Relaxed point defects in Ga2SiTe (I-42d)

Each is one defect in a periodic cell, named by the atoms that it adds and removes. Nearby atoms may have rearranged, and its site needn't be the most stable one. Unless it was free, the lattice is the bulk crystal's, which may come from another functional.

One interstitial Si atom (Ga24Si13Te12, charge +2), relaxed in r2SCAN+rVV10:
49
Lattice="2.9412 -8.8236 -5.8929 2.9412 8.8236 -5.8929 8.8236 -2.9412 5.8929" pbc="T T T"
Si 5.896 -2.972 -8.865
Ga 7.364 -1.711 -7.355
Ga 4.442 1.728 -7.393
Ga 4.43 -4.157 -7.28
Si 2.987 -8.799 -5.885
Te 5.887 -5.899 -5.867
Si 2.942 -2.927 -5.893
Si 8.79 -2.94 -5.894
Te 5.853 -0.004 -5.91
Te 11.758 -0.003 -5.877
Si 2.945 2.956 -5.879
Ga 4.103 -7.338 -4.375
Ga 7.643 -4.421 -4.413
Ga 13.519 -4.334 -4.426
Ga 4.139 -1.5 -4.406
Ga 10.01 -1.473 -4.438
Ga 7.664 1.454 -4.441
Ga 4.344 4.411 -4.438
Te 5.894 -2.956 -2.951
Si 8.808 -0.036 -2.971
Te 5.876 -8.812 -2.944
Si 8.814 -5.878 -2.934
Si 2.939 -5.846 -2.932
Te 11.748 -2.948 -2.942
Si 2.964 -0.039 -2.942
Te 5.903 2.879 -2.931
Ga 10.301 1.192 -1.579
Ga 7.239 4.79 -1.57
Ga 7.355 -7.061 -1.456
Ga 4.439 -4.706 -1.468
Ga 10.296 -4.717 -1.475
Ga 1.466 -1.182 -1.475
Ga 7.347 -1.195 -1.481
Ga 4.38 1.168 -1.459
Ga 10.194 -10.684 -1.366
Te 8.768 2.994 -0.052
Si 5.893 -5.88 0.004
Te 8.812 -2.96 -0.024
Te 3.002 -2.903 -0.023
Si 5.881 -0.007 -0.03
Ga 10.589 -7.35 1.469
Ga 7.058 -4.409 1.472
Ga 10.566 -1.57 1.472
Ga 4.708 -1.424 1.49
Ga 6.989 1.463 1.476
Si 10.469 1.469 1.457
Te 8.836 -5.861 2.931
Si 5.868 -2.937 2.922
Te 8.766 -0.067 2.998

One interstitial Si atom (Ga24Si13Te12, charge -2), loosely relaxed in r2SCAN+rVV10:
49
Lattice="2.9412 -8.8236 -5.8929 2.9412 8.8236 -5.8929 8.8236 -2.9412 5.8929" pbc="T T T"
Si 5.876 -0.018 -11.759
Te 8.858 -0.112 -8.874
Si 5.905 -2.937 -8.767
Ga 3.961 2.195 -7.732
Ga 4.394 -4.107 -7.354
Te 6.035 0.816 -7.275
Ga 7.313 -1.89 -7.15
Si 3.001 -2.726 -5.99
Te 5.853 -5.88 -5.864
Si 8.904 -3.04 -5.89
Si 8.716 2.778 -5.855
Te 5.885 5.846 -5.854
Si 2.96 2.966 -5.75
Si 6.387 -0.595 -5.25
Ga 4.28 -1.365 -4.47
Ga 9.912 -1.423 -4.468
Ga 7.637 -4.409 -4.379
Ga 4.026 -7.352 -4.347
Ga 13.55 -4.368 -4.306
Ga 7.649 1.247 -4.316
Ga 4.172 4.418 -4.313
Si 2.802 -5.641 -3.143
Te 11.651 -2.882 -3.039
Si 8.834 5.82 -2.954
Si 8.786 -5.909 -2.924
Si 2.964 -0.059 -2.927
Te 5.923 2.89 -2.903
Te 11.737 2.929 -2.933
Te 5.863 -3.022 -2.844
Si 8.951 0.006 -2.809
Ga 10.275 -10.631 -1.454
Ga 7.286 -7.117 -1.494
Ga 10.262 -4.641 -1.535
Ga 7.381 -1.196 -1.468
Ga 4.314 -4.848 -1.442
Ga 1.47 -1.203 -1.445
Ga 4.39 1.177 -1.443
Ga 7.425 4.629 -1.424
Ga 10.348 1.167 -1.294
Te 8.817 -8.805 -0.026
Te 8.797 -2.98 0.042
Si 5.898 -0.017 -0.006
Te 8.852 2.933 0.065
Ga 10.569 -7.104 1.268
Ga 6.991 -4.509 1.451
Ga 4.757 -1.495 1.487
Ga 10.587 -1.537 1.512
Ga 7.042 1.459 1.492
Te 8.811 -0.03 2.975

One interstitial Si atom (Ga24Si13Te12, charge +1, atomic moments summing to 0.4 μB), loosely relaxed in r2SCAN+rVV10:
49
Lattice="2.9412 -8.8236 -5.8929 2.9412 8.8236 -5.8929 8.8236 -2.9412 5.8929" pbc="T T T"
Si 5.904 -2.937 -8.834
Ga 4.454 1.738 -7.429
Ga 4.419 -4.134 -7.3
Ga 7.387 -1.724 -7.335
Si 2.954 -8.805 -5.891
Te 5.878 -5.893 -5.879
Si 8.802 -2.953 -5.884
Te 5.845 -0.002 -5.922
Te 11.744 -0.014 -5.874
Si 2.965 2.918 -5.914
Si 8.818 2.929 -5.889
Ga 4.11 -7.352 -4.399
Ga 7.634 -4.422 -4.408
Ga 13.529 -4.357 -4.414
Ga 4.11 -1.486 -4.416
Ga 9.99 -1.47 -4.42
Ga 7.643 1.455 -4.429
Ga 4.345 4.422 -4.447
Si 2.956 -5.844 -2.96
Te 5.882 -2.939 -2.953
Si 8.788 -0.032 -2.961
Te 5.883 -8.817 -2.943
Si 8.814 -5.884 -2.94
Te 11.734 -2.931 -2.939
Si 2.944 -0.027 -2.942
Te 5.882 2.878 -2.932
Si 8.785 5.866 -2.949
Ga 10.302 1.165 -1.564
Ga 7.356 -7.063 -1.454
Ga 4.439 -4.706 -1.478
Ga 10.273 -4.701 -1.474
Ga 1.454 -1.172 -1.473
Ga 7.34 -1.191 -1.465
Ga 4.373 1.154 -1.453
Ga 7.254 4.743 -1.527
Ga 10.208 -10.656 -1.41
Si 11.742 -5.861 -0.007
Te 8.785 -2.972 -0.002
Te 3.01 -2.893 -0.024
Si 5.889 0.014 -0.016
Te 8.786 2.986 -0.041
Si 10.647 1.478 1.439
Ga 10.576 -7.348 1.459
Ga 7.023 -4.424 1.484
Ga 10.577 -1.541 1.461
Ga 4.737 -1.424 1.499
Ga 7.027 1.469 1.481
Te 8.825 -5.871 2.936
Te 8.766 -0.06 2.99

One interstitial Si atom (Ga24Si13Te12, charge -1, atomic moments summing to 0.5 μB), loosely relaxed in r2SCAN+rVV10:
49
Lattice="2.9412 -8.8236 -5.8929 2.9412 8.8236 -5.8929 8.8236 -2.9412 5.8929" pbc="T T T"
Si 5.894 -0.001 -11.756
Si 5.883 -2.988 -8.806
Ga 3.95 2.124 -7.705
Ga 4.386 -4.139 -7.356
Te 6.074 0.716 -7.372
Ga 7.262 -1.834 -7.251
Si 2.988 -2.797 -5.959
Te 5.891 -5.878 -5.887
Si 8.738 2.797 -5.853
Te 5.882 5.853 -5.857
Si 8.815 -2.935 -5.836
Si 2.92 2.986 -5.763
Si 6.346 -0.524 -5.22
Ga 4.274 -1.437 -4.454
Ga 4.088 -7.322 -4.393
Ga 7.629 -4.409 -4.362
Ga 9.95 -1.392 -4.437
Ga 13.559 -4.382 -4.337
Ga 7.678 1.283 -4.306
Ga 4.196 4.385 -4.333
Si 2.837 -5.684 -3.092
Te 5.962 -8.929 -3.023
Te 11.644 -2.924 -3.038
Si 8.794 -5.918 -2.926
Si 2.978 -0.068 -2.943
Te 5.928 2.891 -2.899
Te 11.734 2.94 -2.917
Si 8.819 5.835 -2.941
Te 5.871 -3.027 -2.826
Si 8.96 0.022 -2.795
Ga 7.288 -7.115 -1.495
Ga 10.256 -4.675 -1.503
Ga 1.478 -1.191 -1.451
Ga 7.406 -1.203 -1.461
Ga 4.408 1.157 -1.458
Ga 10.278 -10.634 -1.449
Ga 4.33 -4.815 -1.419
Ga 7.329 4.714 -1.431
Ga 10.305 1.234 -1.28
Te 8.819 -8.812 -0.021
Te 8.8 -2.99 0.05
Si 5.92 -0.016 -0.019
Te 8.797 2.992 0.063
Ga 10.542 -7.152 1.333
Ga 6.991 -4.498 1.472
Ga 4.783 -1.502 1.454
Ga 10.588 -1.539 1.51
Ga 7.05 1.452 1.495
Te 8.813 -0.047 2.971

One interstitial Ga atom (Ga25Si12Te12, charge +3), loosely relaxed in r2SCAN+rVV10:
49
Lattice="2.9412 -8.8236 -5.8929 2.9412 8.8236 -5.8929 8.8236 -2.9412 5.8929" pbc="T T T"
Te 8.786 0.006 -8.854
Si 6 -3.034 -8.832
Ga 4.388 1.722 -7.453
Ga 4.463 -4.198 -7.292
Ga 7.299 -1.607 -7.302
Te 5.874 -5.967 -5.876
Si 8.724 -2.938 -5.913
Te 11.745 -0.005 -5.887
Te 5.81 0.068 -5.869
Ga 13.544 -4.414 -4.451
Ga 10.012 -1.519 -4.469
Ga 4.069 -7.352 -4.375
Ga 7.59 -4.437 -4.439
Ga 4.125 -1.525 -4.425
Ga 7.721 1.446 -4.441
Ga 4.377 4.366 -4.427
Si 8.795 -5.888 -2.979
Te 5.867 -2.977 -2.967
Te 11.75 -3.003 -2.966
Si 2.947 -0.055 -2.958
Si 8.826 -0.094 -2.974
Si 2.918 -5.824 -2.939
Te 5.936 2.846 -2.936
Ga 10.28 1.208 -1.598
Ga 7.18 4.823 -1.618
Ga 7.345 -7.077 -1.494
Ga 10.276 -4.753 -1.506
Ga 4.418 -4.705 -1.458
Ga 1.468 -1.212 -1.49
Ga 7.348 -1.245 -1.496
Ga 4.393 1.126 -1.482
Ga 10.139 -10.715 -1.325
Si 5.887 -0.039 -0.052
Te 8.736 2.997 -0.137
Si 5.905 -5.885 -0.023
Si 11.768 -5.885 -0.041
Te 8.822 -2.987 -0.047
Te 2.989 -2.915 -0.026
Si 0.046 -0.009 -0.004
Si 11.742 0.048 0.039
Ga 10.58 -7.344 1.444
Ga 6.974 1.467 1.422
Ga 7.063 -4.421 1.458
Ga 10.562 -1.583 1.452
Ga 4.696 -1.43 1.478
Ga 10.383 1.511 1.497
Te 8.836 -5.871 2.914
Si 5.87 -2.937 2.901
Te 8.744 -0.076 2.95

One interstitial Ga atom (Ga25Si12Te12, charge +1), relaxed in r2SCAN+rVV10:
49
Lattice="2.9412 -8.8236 -5.8929 2.9412 8.8236 -5.8929 8.8236 -2.9412 5.8929" pbc="T T T"
Si 5.896 -2.925 -8.844
Si 5.838 2.918 -8.825
Ga 7.356 -1.749 -7.368
Ga 4.368 1.726 -7.365
Ga 4.47 -4.098 -7.339
Si 2.962 -8.812 -5.879
Te 5.895 -5.905 -5.893
Si 2.949 -2.964 -5.903
Si 8.807 -2.924 -5.889
Te 5.865 -0.005 -5.89
Te 11.755 -0.005 -5.885
Si 8.813 2.926 -5.882
Te 5.881 5.878 -5.878
Ga 4.117 -7.347 -4.394
Ga 7.635 -4.418 -4.44
Ga 13.54 -4.387 -4.402
Ga 4.127 -1.503 -4.431
Ga 9.998 -1.477 -4.413
Ga 7.623 1.467 -4.411
Ga 4.118 4.423 -4.41
Te 5.804 -3.055 -2.99
Si 8.819 0.002 -2.951
Te 5.887 -8.82 -2.949
Si 8.756 -5.841 -2.902
Te 11.743 -2.963 -2.943
Si 3.058 -0.052 -2.886
Te 5.891 2.969 -2.946
Ga 7.239 -1.278 -1.623
Ga 10.412 1.294 -1.629
Ga 10.311 -4.74 -1.478
Ga 4.486 1.217 -1.462
Ga 7.331 4.756 -1.483
Ga 10.28 -10.613 -1.439
Ga 7.329 -7.083 -1.448
Ga 4.351 -4.76 -1.429
Ga 1.515 -1.153 -1.432
Te 8.834 -3 0.004
Si 5.93 -0.016 0.002
Si 11.746 0.032 -0.014
Te 8.823 3.008 -0.011
Ga 8.849 -0.009 0.066
Ga 10.599 -7.372 1.457
Ga 7.029 -4.403 1.465
Ga 4.702 -1.462 1.478
Ga 10.71 -1.523 1.56
Ga 6.998 1.52 1.557
Te 8.902 -5.781 2.873
Si 5.885 -2.926 2.944
Te 8.855 -0.004 3.042

One interstitial Ga atom (Ga25Si12Te12, charge +2, atomic moments summing to 0.6 μB), loosely relaxed in r2SCAN+rVV10:
49
Lattice="2.9412 -8.8236 -5.8929 2.9412 8.8236 -5.8929 8.8236 -2.9412 5.8929" pbc="T T T"
Te 8.807 -0.004 -8.856
Si 5.952 -2.987 -8.847
Ga 4.41 1.727 -7.425
Ga 4.447 -4.18 -7.304
Ga 7.333 -1.664 -7.325
Te 5.885 -5.934 -5.88
Si 8.76 -2.939 -5.905
Te 5.83 0.025 -5.896
Te 11.745 -0.018 -5.889
Ga 4.096 -7.353 -4.391
Ga 7.621 -4.432 -4.43
Ga 13.534 -4.374 -4.429
Ga 4.126 -1.516 -4.424
Ga 10.006 -1.5 -4.448
Ga 7.681 1.445 -4.445
Ga 4.324 4.387 -4.439
Si 2.93 -5.852 -2.95
Si 8.808 -5.892 -2.963
Te 5.876 -2.973 -2.968
Te 11.75 -2.973 -2.959
Si 2.947 -0.053 -2.958
Si 8.809 -0.064 -2.976
Te 5.904 2.863 -2.95
Ga 10.285 1.186 -1.58
Ga 7.194 4.799 -1.602
Ga 7.348 -7.078 -1.485
Ga 4.424 -4.715 -1.477
Ga 10.287 -4.737 -1.498
Ga 1.461 -1.203 -1.487
Ga 7.343 -1.227 -1.495
Ga 4.384 1.145 -1.482
Ga 10.161 -10.713 -1.362
Te 8.735 3.009 -0.112
Si 5.893 -5.892 -0.018
Si 11.764 -5.887 -0.03
Te 8.811 -2.984 -0.038
Te 2.984 -2.925 -0.038
Si 0.036 0.001 -0.004
Si 5.882 -0.024 -0.049
Si 11.759 0.011 0.004
Ga 10.581 -7.358 1.448
Ga 10.564 -1.579 1.448
Ga 6.99 1.453 1.446
Ga 7.054 -4.426 1.46
Ga 4.701 -1.443 1.461
Ga 10.372 1.491 1.472
Te 8.83 -5.877 2.916
Si 5.852 -2.951 2.902
Te 8.738 -0.109 2.994

Te in place of one Ga atom (Ga23Si12Te13, charge +3), relaxed in r2SCAN+rVV10:
48
Lattice="2.9412 -8.8236 -5.8929 2.9412 8.8236 -5.8929 8.8236 -2.9412 5.8929" pbc="T T T"
Si 5.904 -2.966 -8.852
Si 5.771 3.007 -8.761
Te 8.938 -0.194 -8.648
Ga 4.294 -4.062 -7.44
Ga 7.27 -1.832 -7.275
Ga 4.386 1.638 -7.327
Te 5.993 -5.694 -6.08
Si 8.897 -2.937 -5.904
Te 5.881 -0.025 -5.86
Si 2.971 2.941 -5.91
Si 8.815 2.953 -5.87
Te 5.877 5.885 -5.879
Te 4.225 -7.356 -4.442
Ga 7.652 -4.34 -4.374
Ga 4.106 -1.471 -4.398
Ga 9.986 -1.449 -4.389
Ga 7.645 1.473 -4.41
Ga 4.142 4.391 -4.428
Ga 13.455 -4.422 -4.328
Si 8.834 -5.883 -2.965
Si 2.925 0.014 -2.954
Te 5.907 2.963 -2.956
Te 11.725 -2.954 -2.931
Te 5.861 -2.934 -2.939
Si 8.813 0.018 -2.931
Si 8.858 5.853 -2.937
Ga 10.255 -10.469 -1.517
Ga 1.496 -1.222 -1.498
Ga 7.344 -1.175 -1.472
Ga 4.456 1.158 -1.535
Ga 10.322 1.169 -1.484
Ga 7.39 4.676 -1.473
Ga 7.359 -7.006 -1.448
Ga 4.436 -4.671 -1.446
Ga 10.221 -4.676 -1.437
Si 11.643 5.797 -0.092
Te 8.814 -8.807 0.002
Si 11.744 -5.832 -0.013
Te 8.8 -2.916 0.001
Si 5.886 0.03 -0.008
Te 8.86 2.942 -0.008
Ga 10.555 -7.33 1.401
Ga 4.77 -1.512 1.444
Ga 10.596 -1.478 1.438
Ga 7.074 1.493 1.448
Ga 7.092 -4.409 1.471
Te 8.836 -5.893 2.941
Te 8.823 0.012 2.899

Te in place of one Ga atom (Ga23Si12Te13, charge +1), relaxed in r2SCAN+rVV10:
48
Lattice="2.9412 -8.8236 -5.8929 2.9412 8.8236 -5.8929 8.8236 -2.9412 5.8929" pbc="T T T"
Si 5.861 -2.877 -8.922
Si 5.817 2.95 -8.811
Te 8.971 -0.391 -8.505
Ga 4.246 -3.95 -7.568
Ga 4.398 1.656 -7.357
Ga 7.258 -1.973 -7.208
Te 6.021 -5.489 -6.265
Te 5.884 -0.035 -5.871
Si 2.977 2.939 -5.917
Si 8.839 2.925 -5.891
Si 8.86 -3.011 -5.798
Te 11.777 -0.023 -5.827
Te 4.463 -7.305 -4.437
Ga 13.511 -4.298 -4.413
Ga 4.103 -1.469 -4.419
Ga 9.972 -1.452 -4.38
Ga 7.641 1.485 -4.417
Ga 4.119 4.42 -4.43
Ga 7.658 -4.441 -4.333
Te 5.862 -2.946 -2.953
Si 2.934 0.019 -2.966
Te 5.914 2.98 -2.973
Si 8.761 -5.984 -2.916
Te 11.7 -2.972 -2.923
Si 8.795 0.027 -2.926
Si 8.872 5.834 -2.941
Ga 10.273 -10.488 -1.52
Ga 4.435 -4.706 -1.463
Ga 1.507 -1.168 -1.463
Ga 7.277 -1.132 -1.47
Ga 4.39 1.25 -1.524
Ga 10.313 1.175 -1.476
Ga 7.332 -7.17 -1.42
Ga 10.155 -4.708 -1.438
Ga 7.379 4.707 -1.443
Si 11.716 -5.83 -0.027
Te 2.95 -2.945 0.004
Te 8.766 -2.896 -0.007
Si 5.808 0.063 0
Te 8.872 2.959 0.001
Ga 10.604 -7.353 1.431
Ga 10.591 -1.475 1.432
Ga 7.059 1.5 1.442
Ga 7.107 -4.451 1.486
Ga 4.761 -1.513 1.481
Te 8.803 0.016 2.876
Te 8.876 -5.894 2.96
Si 8.776 -2.885 5.825

Te in place of one Ga atom (Ga23Si12Te13, charge +2, atomic moments summing to 0.6 μB), relaxed in r2SCAN+rVV10:
48
Lattice="2.9412 -8.8236 -5.8929 2.9412 8.8236 -5.8929 8.8236 -2.9412 5.8929" pbc="T T T"
Si 5.882 -2.931 -8.882
Si 5.798 2.98 -8.781
Te 8.979 -0.315 -8.559
Ga 4.242 -3.994 -7.515
Ga 4.393 1.648 -7.343
Ga 7.259 -1.901 -7.234
Te 5.988 -5.585 -6.185
Si 8.882 -2.974 -5.853
Te 5.883 -0.029 -5.863
Te 11.77 -0.005 -5.852
Si 2.975 2.937 -5.913
Si 8.834 2.936 -5.878
Te 5.886 5.872 -5.881
Te 4.347 -7.33 -4.431
Ga 7.639 -4.387 -4.365
Ga 13.486 -4.362 -4.368
Ga 4.096 -1.463 -4.417
Ga 9.982 -1.454 -4.38
Ga 7.647 1.479 -4.412
Ga 4.134 4.399 -4.427
Si 8.787 -5.931 -2.954
Te 5.849 -2.936 -2.955
Si 2.927 0.022 -2.964
Te 5.916 2.974 -2.963
Te 11.712 -2.967 -2.923
Si 8.805 0.02 -2.928
Ga 10.271 -10.485 -1.511
Ga 4.442 -4.694 -1.451
Ga 1.515 -1.188 -1.469
Ga 7.295 -1.146 -1.48
Ga 4.417 1.214 -1.534
Ga 10.321 1.17 -1.48
Ga 7.394 4.693 -1.457
Ga 7.353 -7.091 -1.432
Ga 10.168 -4.685 -1.446
Si 11.688 5.865 -0.071
Si 11.711 -5.819 -0.025
Te 8.775 -2.895 -0.009
Si 5.836 0.052 -0.007
Te 8.873 2.948 -0.002
Ga 10.589 -7.339 1.423
Ga 10.589 -1.474 1.434
Ga 7.063 1.501 1.436
Ga 7.115 -4.438 1.48
Ga 4.78 -1.527 1.455
Te 8.804 0.015 2.882
Te 8.869 -5.894 2.962
Si 5.938 -2.987 2.954

Si in place of one Te atom (Ga24Si13Te11, charge -1, atomic moments summing to 0.6 μB), relaxed in r2SCAN+rVV10:
48
Lattice="2.9412 -8.8236 -5.8929 2.9412 8.8236 -5.8929 8.8236 -2.9412 5.8929" pbc="T T T"
Si 5.905 -2.917 -8.802
Te 8.81 -0.01 -8.821
Si 5.861 2.927 -8.795
Ga 4.403 -4.106 -7.362
Ga 7.161 -1.59 -7.231
Ga 4.619 1.589 -7.221
Te 5.88 -5.887 -5.898
Si 2.98 -2.894 -5.858
Si 8.764 -2.895 -5.921
Si 5.883 -0.004 -5.861
Si 2.997 2.905 -5.915
Si 8.806 2.896 -5.856
Te 5.886 5.875 -5.885
Ga 4.298 -1.313 -4.592
Ga 7.479 1.303 -4.609
Ga 4.119 -7.343 -4.396
Ga 7.642 -4.387 -4.418
Ga 13.525 -4.413 -4.415
Ga 9.997 -1.493 -4.416
Ga 4.115 4.396 -4.405
Si 8.828 -5.879 -2.954
Te 5.867 -2.928 -2.973
Si 2.971 -0.043 -3
Si 8.797 0.025 -2.998
Te 5.895 2.921 -2.973
Te 11.789 -2.928 -2.924
Ga 10.296 -10.586 -1.46
Ga 7.345 -7.051 -1.474
Ga 4.449 -4.723 -1.48
Ga 10.319 -4.718 -1.478
Ga 1.496 -1.168 -1.482
Ga 7.357 -1.185 -1.507
Ga 10.308 1.133 -1.514
Ga 4.395 1.176 -1.503
Ga 7.304 4.726 -1.505
Te 8.835 -8.821 0.011
Te 8.82 -2.951 -0.015
Si 0.02 0 0.005
Si 5.885 0.004 -0.029
Te 8.822 2.939 -0.023
Ga 10.629 -7.343 1.48
Ga 7.046 -4.429 1.47
Ga 4.701 -1.452 1.469
Ga 10.599 -1.477 1.46
Ga 7.055 1.468 1.46
Te 8.832 -5.885 2.948
Si 5.884 -2.932 2.944
Te 8.825 -0.002 2.938

Ga in place of one Te atom (Ga25Si12Te11, charge +1), relaxed in r2SCAN+rVV10:
48
Lattice="2.9412 -8.8236 -5.8929 2.9412 8.8236 -5.8929 8.8236 -2.9412 5.8929" pbc="T T T"
Si 5.864 -2.926 -8.871
Ga 7.327 -1.644 -7.481
Ga 4.573 1.666 -7.423
Ga 4.434 -4.093 -7.346
Te 5.903 -5.855 -5.889
Si 8.731 -2.855 -5.906
Si 3.045 -2.81 -5.88
Ga 5.778 -0.094 -5.916
Si 3.011 2.825 -5.882
Si 8.745 2.866 -5.912
Te 5.87 5.865 -5.887
Ga 4.129 -7.323 -4.453
Ga 13.488 -4.418 -4.467
Ga 10.044 -1.448 -4.477
Ga 7.643 -4.369 -4.394
Ga 4.333 -1.341 -4.371
Ga 4.137 4.38 -4.438
Ga 7.632 1.444 -4.348
Te 5.911 -8.796 -3.002
Si 2.949 -5.842 -2.996
Te 11.77 -2.915 -2.977
Si 8.808 -0.091 -2.951
Si 8.854 -5.844 -2.936
Te 5.88 -2.971 -2.893
Si 2.925 -0.061 -2.922
Te 5.843 2.899 -2.945
Te 11.757 2.909 -2.944
Si 8.788 5.897 -2.949
Ga 10.305 -10.581 -1.489
Ga 7.357 -7.045 -1.486
Ga 4.379 -4.709 -1.47
Ga 10.337 -4.659 -1.462
Ga 10.315 1.123 -1.509
Ga 7.29 4.733 -1.506
Ga 1.449 -1.203 -1.438
Ga 7.357 -1.242 -1.432
Ga 4.368 1.154 -1.444
Si 11.756 -11.756 -0.001
Te 8.856 -8.786 -0.028
Te 8.784 -2.993 0.049
Si 5.904 0.012 -0.014
Te 8.793 2.928 -0.037
Ga 10.634 -7.267 1.435
Ga 4.716 -1.475 1.428
Ga 6.995 -4.484 1.527
Ga 10.582 -1.521 1.507
Ga 7.06 1.47 1.491
Te 8.853 0.012 2.953

Ga in place of one Te atom (Ga25Si12Te11, charge +3), relaxed in r2SCAN+rVV10:
48
Lattice="2.9412 -8.8236 -5.8929 2.9412 8.8236 -5.8929 8.8236 -2.9412 5.8929" pbc="T T T"
Si 5.848 -2.939 -8.858
Te 8.81 0.014 -8.834
Ga 7.428 -1.84 -7.468
Ga 4.313 1.883 -7.498
Ga 4.43 -4.169 -7.382
Te 5.904 -5.867 -5.889
Ga 5.849 0.172 -5.851
Si 8.808 2.895 -5.925
Te 5.893 5.863 -5.884
Si 8.793 -2.914 -5.832
Si 2.936 2.906 -5.832
Ga 4.15 -7.355 -4.469
Ga 13.567 -4.416 -4.502
Ga 7.623 -4.409 -4.379
Ga 10.063 -1.448 -4.44
Ga 4.159 4.408 -4.418
Ga 4.04 -1.576 -4.329
Ga 7.746 1.539 -4.301
Si 2.993 -5.883 -2.972
Te 11.8 -2.935 -2.967
Si 2.977 0.067 -2.98
Te 5.878 2.921 -2.951
Te 11.767 2.917 -2.961
Si 8.835 -5.875 -2.946
Te 5.867 -2.946 -2.932
Si 8.814 -0.084 -2.931
Si 8.796 5.896 -2.949
Ga 7.389 -7.079 -1.472
Ga 10.301 -4.676 -1.486
Ga 1.536 -1.252 -1.506
Ga 10.279 1.196 -1.502
Ga 7.335 4.726 -1.49
Ga 4.39 -4.705 -1.443
Ga 7.335 -1.218 -1.427
Ga 4.413 1.199 -1.434
Si 11.787 -5.891 -0.057
Si 0.065 0.004 -0.064
Te 8.855 -8.852 -0.025
Te 8.79 -2.982 0.007
Si 5.887 0.018 0.001
Te 8.81 2.951 -0.011
Ga 10.563 -7.359 1.457
Ga 7.033 -4.438 1.514
Ga 4.706 -1.459 1.463
Ga 10.498 -1.49 1.479
Ga 7.06 1.487 1.471
Te 8.815 0.006 2.93
Ga 7.388 -1.778 4.385

Ga in place of one Te atom (Ga25Si12Te11, charge -1), relaxed in r2SCAN+rVV10:
48
Lattice="2.9412 -8.8236 -5.8929 2.9412 8.8236 -5.8929 8.8236 -2.9412 5.8929" pbc="T T T"
Si 5.887 0 -11.777
Si 5.842 -2.95 -8.87
Ga 4.379 -4.115 -7.367
Ga 7.145 -1.603 -7.394
Ga 4.652 1.546 -7.361
Te 5.887 -5.881 -5.923
Si 2.956 -2.913 -5.866
Si 8.687 -2.829 -5.9
Te 11.763 -0.001 -5.888
Si 3.092 2.837 -5.884
Te 5.895 5.866 -5.879
Si 8.828 2.909 -5.834
Ga 5.882 0.006 -5.695
Ga 13.477 -4.431 -4.463
Ga 4.269 -1.393 -4.547
Ga 7.525 1.361 -4.537
Ga 4.132 -7.33 -4.432
Ga 7.61 -4.371 -4.407
Ga 9.974 -1.455 -4.404
Ga 4.17 4.378 -4.398
Te 5.871 -8.813 -2.956
Si 8.825 -5.866 -2.964
Te 11.755 -2.946 -2.974
Si 2.961 -0.083 -2.976
Si 8.828 0.051 -2.958
Si 2.957 -5.876 -2.946
Te 5.852 -2.946 -2.931
Te 5.909 2.945 -2.93
Te 11.782 2.936 -2.927
Ga 10.302 -10.577 -1.463
Ga 7.347 -7.037 -1.47
Ga 4.458 -4.743 -1.454
Ga 10.304 -4.709 -1.468
Ga 7.367 -1.175 -1.502
Ga 10.381 1.095 -1.484
Ga 4.396 1.16 -1.51
Ga 7.261 4.791 -1.5
Ga 1.485 -1.177 -1.449
Te 8.8 2.941 -0.059
Te 8.828 -2.935 0.002
Si 5.892 0.014 -0.032
Ga 10.598 -7.343 1.469
Ga 7.055 -4.417 1.487
Ga 10.627 -1.503 1.482
Ga 4.713 -1.448 1.455
Ga 7.062 1.483 1.454
Te 8.833 -0.01 2.915
Si 5.879 -2.913 2.95

Ga in place of one Te atom (Ga25Si12Te11, charge -3), relaxed in r2SCAN+rVV10:
48
Lattice="2.9412 -8.8236 -5.8929 2.9412 8.8236 -5.8929 8.8236 -2.9412 5.8929" pbc="T T T"
Si 5.874 -0.002 -11.759
Si 5.945 -2.925 -8.81
Te 8.814 -0.02 -8.839
Si 5.816 2.94 -8.796
Ga 4.403 -4.07 -7.368
Ga 7.171 -1.608 -7.182
Ga 4.595 1.586 -7.191
Si 8.775 -2.932 -5.965
Si 2.998 2.919 -5.968
Te 5.867 -5.899 -5.907
Si 2.959 -2.884 -5.866
Ga 5.886 -0.005 -5.924
Te 11.755 -0.007 -5.892
Te 5.877 5.874 -5.895
Si 8.802 2.892 -5.849
Ga 4.297 -1.289 -4.616
Ga 7.463 1.283 -4.619
Ga 4.096 -7.332 -4.375
Ga 7.65 -4.399 -4.436
Ga 13.519 -4.426 -4.375
Ga 9.952 -1.52 -4.427
Ga 4.071 4.382 -4.413
Si 8.812 -5.892 -2.96
Te 5.859 -2.945 -2.979
Si 2.957 -0.065 -3.006
Si 8.805 0.051 -3.024
Te 5.898 2.929 -2.987
Te 11.764 -2.918 -2.947
Te 11.754 2.945 -2.948
Ga 10.283 -10.594 -1.462
Ga 7.327 -7.058 -1.479
Ga 4.448 -4.74 -1.486
Ga 10.325 -4.721 -1.509
Ga 1.471 -1.151 -1.472
Ga 7.371 -1.178 -1.542
Ga 10.299 1.117 -1.494
Ga 4.4 1.17 -1.533
Ga 7.313 4.693 -1.487
Si 5.888 -0.006 -0.051
Te 8.834 -2.941 -0.024
Te 8.824 2.925 -0.017
Ga 7.05 -4.416 1.446
Ga 10.626 -7.33 1.462
Ga 10.642 -1.458 1.45
Ga 4.698 -1.446 1.461
Ga 7.047 1.458 1.455
Si 5.873 -2.944 2.935
Te 8.819 -0.009 2.94
